Relaxed structures from a DFT study of TiB2 (P6/mmm)

They can include metastable forms and reference structures, such as a clean host or a free molecule. Learned potentials proposed many of the starting structures, and made any amorphous part.

A crystal (2 B and 1 Ti atoms), relaxed in rev-vdW-DF2:
3
Lattice="3.0246 0 0 -1.5123 2.6194 0 0 0 3.2161" pbc="T T T"
Ti 0 0 0
B 1.512 0.873 1.608
B 0 1.746 1.608
